Relaxed structures: monolayer ZrS3 on Pt(100)

The learned potential PET-MAD placed the sheet on the contact. DFT then relaxed the sheet and the contact's outer planes.

The sheet on a slab of the contact (Pt60S30Zr10), relaxed in r2SCAN+rVV10:
100
Lattice="-7.2693 5.1548 0 -3.6346 -10.3096 0 0 0 30.0336" pbc="T T F"
Pt -2.726 -7.732 7.112
Pt -5.452 -6.873 7.112
Pt -8.178 -6.014 7.112
Pt -1.817 -5.155 7.112
Pt -4.543 -4.296 7.112
Pt -7.269 -3.436 7.112
Pt -0.909 -2.577 7.112
Pt -3.635 -1.718 7.112
Pt -6.361 -0.859 7.112
Pt 0 0 7.112
Pt -2.726 0.859 7.112
Pt -5.452 1.718 7.112
Pt -4.543 -8.591 9.001
Pt -3.635 -6.014 9.001
Pt -6.361 -5.155 9.001
Pt -9.087 -4.296 9.001
Pt -2.726 -3.436 9.001
Pt -5.452 -2.577 9.001
Pt -8.178 -1.718 9.001
Pt -1.817 -0.859 9.001
Pt -4.543 0 9.001
Pt -7.269 0.859 9.001
Pt -3.635 2.577 9.001
Pt -6.361 3.437 9.001
Pt -2.726 -7.732 10.922
Pt -5.452 -6.873 10.922
Pt -8.178 -6.014 10.922
Pt -1.817 -5.155 10.922
Pt -4.543 -4.296 10.922
Pt -7.269 -3.436 10.922
Pt -0.909 -2.577 10.922
Pt -3.635 -1.718 10.922
Pt -6.361 -0.859 10.922
Pt 0 0 10.922
Pt -2.726 0.859 10.922
Pt -5.452 1.718 10.922
Pt -4.543 -8.591 12.858
Pt -3.635 -6.014 12.858
Pt -6.361 -5.155 12.858
Pt -9.087 -4.296 12.858
Pt -2.726 -3.436 12.858
Pt -5.452 -2.577 12.858
Pt -8.178 -1.718 12.858
Pt -1.817 -0.859 12.858
Pt -4.543 0 12.858
Pt -7.269 0.859 12.858
Pt -3.635 2.577 12.858
Pt -6.361 3.437 12.858
Pt -9.953 -2.64 14.743
Pt -5.53 -6.874 14.786
Pt -7.245 -3.462 14.845
Pt -2.648 0.884 14.764
Pt -7.21 5.094 14.817
Pt -8.155 -6.033 14.908
Pt -0.966 -2.645 14.894
Pt -3.59 -1.644 14.888
Pt -6.363 -0.88 14.86
Pt -5.539 1.737 14.885
Pt -1.834 -5.16 14.993
Pt -4.561 -4.235 14.98
S -3.696 -6.185 16.027
S -4.019 1.393 16.661
S -7.633 -0.858 16.881
S -4.023 -0.756 17.04
S -0.444 -0.329 17.029
S -7.824 -5.717 17.142
S -7.774 -3.42 17.077
S -7.793 2.126 17.109
S -4.266 -3.507 17.18
S -4.19 -8.556 17.448
Zr -2.229 -4.597 18.279
Zr -6.018 0.568 18.299
Zr -6.023 -4.565 18.654
Zr -9.586 -4.545 18.683
Zr -2.336 0.507 18.68
S -9.575 -1.952 19.443
S -5.972 -7.134 19.457
S -5.99 -1.98 19.457
S -2.302 -2.019 19.468
S -5.935 3.166 19.46
S -4.054 -4.581 20.326
S -7.761 0.603 20.267
S -4.245 0.59 20.351
S -4.15 -9.752 20.526
S -7.773 -4.528 20.528
Zr -7.787 -7.141 21.337
Zr -4.133 -7.115 21.321
Zr -4.143 -1.993 21.287
Zr -7.771 -1.932 21.329
Zr -7.768 3.139 21.329
S -5.949 -8.171 22.883
S -5.952 -6.099 22.891
S -2.326 -6.05 22.881
S -9.592 -2.968 22.9
S -5.956 -3.003 22.878
S -2.339 -3.041 22.875
S -2.335 -0.97 22.875
S -5.934 -0.931 22.88
S -5.957 2.096 22.894
S -5.957 4.168 22.921

The sheet on a slab of the contact (Pt72S30Zr10), relaxed in r2SCAN+rVV10:
112
Lattice="-7.2693 5.1548 0 -3.6346 -10.3096 0 0 0 31.8442" pbc="T T F"
Pt -4.543 -8.591 7.132
Pt -3.635 -6.014 7.132
Pt -6.361 -5.155 7.132
Pt -9.087 -4.296 7.132
Pt -2.726 -3.436 7.132
Pt -5.452 -2.577 7.132
Pt -8.178 -1.718 7.132
Pt -1.817 -0.859 7.132
Pt -4.543 0 7.132
Pt -7.269 0.859 7.132
Pt -3.635 2.577 7.132
Pt -6.361 3.437 7.132
Pt -2.726 -7.732 9.026
Pt -5.452 -6.873 9.026
Pt -8.178 -6.014 9.026
Pt -1.817 -5.155 9.026
Pt -4.543 -4.296 9.026
Pt -7.269 -3.436 9.026
Pt -0.909 -2.577 9.026
Pt -3.635 -1.718 9.026
Pt -6.361 -0.859 9.026
Pt 0 0 9.026
Pt -2.726 0.859 9.026
Pt -5.452 1.718 9.026
Pt -4.543 -8.591 10.945
Pt -3.635 -6.014 10.945
Pt -6.361 -5.155 10.945
Pt -9.087 -4.296 10.945
Pt -2.726 -3.436 10.945
Pt -5.452 -2.577 10.945
Pt -8.178 -1.718 10.945
Pt -1.817 -0.859 10.945
Pt -4.543 0 10.945
Pt -7.269 0.859 10.945
Pt -3.635 2.577 10.945
Pt -6.361 3.437 10.945
Pt -2.726 -7.732 12.876
Pt -5.452 -6.873 12.876
Pt -8.178 -6.014 12.876
Pt -1.817 -5.155 12.876
Pt -4.543 -4.296 12.876
Pt -7.269 -3.436 12.876
Pt -0.909 -2.577 12.876
Pt -3.635 -1.718 12.876
Pt -6.361 -0.859 12.876
Pt 0 0 12.876
Pt -2.726 0.859 12.876
Pt -5.452 1.718 12.876
Pt -4.543 -8.591 14.819
Pt -3.635 -6.014 14.819
Pt -6.361 -5.155 14.819
Pt -9.087 -4.296 14.819
Pt -2.726 -3.436 14.819
Pt -5.452 -2.577 14.819
Pt -8.178 -1.718 14.819
Pt -1.817 -0.859 14.819
Pt -4.543 0 14.819
Pt -7.269 0.859 14.819
Pt -3.635 2.577 14.819
Pt -6.361 3.437 14.819
Pt -8.139 -6.015 16.736
Pt -0.043 0.002 16.735
Pt -5.411 -6.88 16.768
Pt -4.495 -4.307 16.822
Pt -3.684 -1.709 16.821
Pt -6.44 -0.944 16.764
Pt -9.007 0.089 16.766
Pt -2.772 0.864 16.766
Pt -7.321 -3.485 16.906
Pt -9.932 -2.552 16.902
Pt -5.515 1.696 16.904
Pt -8.128 2.624 16.908
S -5.945 -4.255 18.701
S -9.924 -4.182 18.689
S -2.239 -1.763 18.703
S -5.53 3.318 18.69
S -2.233 -4.574 18.937
S -5.956 -1.454 18.935
S -5.842 -7.077 18.973
S -9.63 -1.632 19.034
S -5.83 0.755 19.028
S -2.342 1.051 18.972
Zr -4.093 -3.012 20.101
Zr -7.727 -2.976 20.174
Zr -7.73 2.103 20.173
Zr -4.069 -8.15 20.486
Zr -4.12 2.122 20.481
S -7.757 -5.567 21.229
S -0.43 -0.461 21.229
S -4.131 -5.553 21.28
S -4.058 -0.474 21.279
S -7.729 -0.436 21.286
S -5.909 -2.994 22.073
S -2.279 -3.033 22.072
S -9.461 -3.001 22.213
S -5.996 2.128 22.211
S -5.913 -8.168 22.3
Zr -9.546 -5.592 23.109
Zr -5.933 -5.554 23.11
Zr -2.285 -5.568 23.123
Zr -5.904 -0.459 23.123
Zr -2.255 -0.473 23.11
S -4.09 -9.721 24.677
S -7.733 -6.618 24.676
S -4.111 -6.586 24.686
S -7.743 -4.544 24.691
S -4.11 -4.513 24.671
S -7.732 -1.473 24.685
S -4.079 -1.516 24.669
S -7.725 0.6 24.685
S -4.078 0.557 24.687
S -7.715 3.67 24.69
